Cu4CoSnSiS7 (P1)

Cu4CoSnSiS7 was derived from Cu4MnSi2S7 (C2; itself a constructed crystal) by replacing Mn by Co, then replacing 50% of the Si by Sn in an ordered pattern.

Method
Our DFT code relaxed the cell in r2SCAN, with our DFT code's soft PAW datasets, plane waves to 500 eV, Gaussian smearing of 0.02 eV. A copy was also relaxed with the hybrid HSE06 (our DFT code).

Computing times, on virtual CPUs of a shared AMD EPYC server
Method | k-points | One run
r2SCAN (our DFT code) | 6×6×3 | 4.7 min on 8 CPUs
MS1 (VASP) | 6×6×3 | not given
r2SCAN+rVV10 (our DFT code) | 6×6×3 | 5.1 min on 2 CPUs
r2SCANh (VASP) | 3×3×2 | not given
HSE06 (our DFT code) | 3×3×2 | 4.8 min on 2 CPUs
PBEsol+DMFT (w2dynamics) | 8×6×4 | not given
One run is the wall time to compute the 14-atom cell from scratch, at fixed geometry with those k-points, plus any analysis of its bands, orbitals and charges, which differs between methods. Semilocal runs correct the energies, forces and stresses of HSE06 (our DFT code) for a coarse k-mesh, and a single run's time leaves them out. DMFT's k-points and times are for primitive cells, which can have fewer atoms, and one run covers its bands and all the iterations of its loop.

The formation energy's elemental references include the S8 molecule. The HSE06 k-mesh is coarse, which can put its gap about 0.05 eV off. Bulk Cu4CoSnSiS7 was computed with parallel spins. At its relaxed geometry under PBEsol, the lower of two antiparallel starts ends about 30 meV per magnetic atom lower, so the moment, gap and stability given are not the ground state's.

Structure
The crystal is triclinic (P1). Its primitive cell in fractional coordinates:
a, b, c = 6.474, 6.466, 8.359 Å; α, β, γ = 97.39°, 97.39°, 48.47°
Sn 0.5525 0.5943 0.7198
Si 0.4128 0.4375 0.2791
S 0.7395 0.2558 0.4766
S 0.3281 0.8013 0.2156
S 0.135 0.7038 0.7893
S 0.905 0.3833 0.9415
S 0.5918 0.1218 0.0842
S 0.4558 0.995 0.6398
S 0.058 0.5251 0.3522
Co 0.9892 0.003 0.0108
Cu 0.1531 0.1348 0.4216
Cu 0.8555 0.8599 0.5579
Cu 0.7157 0.7147 0.1489
Cu 0.2818 0.2958 0.8625

Stability
At 0 K, PBEsol in our DFT code finds no imaginary vibration at the zone centre.

Properties
Band gap (eV): r2SCAN gives 0.53, HSE06 gives 1.72
Formation energy (eV/atom): r2SCAN gives −0.526, HSE06 gives −0.590
Spin moment per atom (μB): r2SCAN gives 0.21, HSE06 gives 0.21
Volume per atom (Å³): r2SCAN gives 18.52, HSE06 gives 19.04

In r2SCAN the valence edge is mainly S p and Cu d; the conduction edge is mainly Co d. LDA in the program GPAW disagrees on the band gap, giving 0.00 eV. PBEsol in our DFT code disagrees on the band gap, giving 0.00 eV. Dynamical mean-field theory (PBEsol+DMFT in w2dynamics; U = 7.3 eV and J = 0.88 eV on Co d; a static U of 3 eV on S p) describes the paramagnet at 600 K. Such results depend on U and J, and a gap is typically 0.6 eV off. The paramagnet is an insulator, whose states are 13% Co d just below the gap and 2% just above. It has a gap of about 0.9 eV and unscreened d moments of up to 2.8 μB.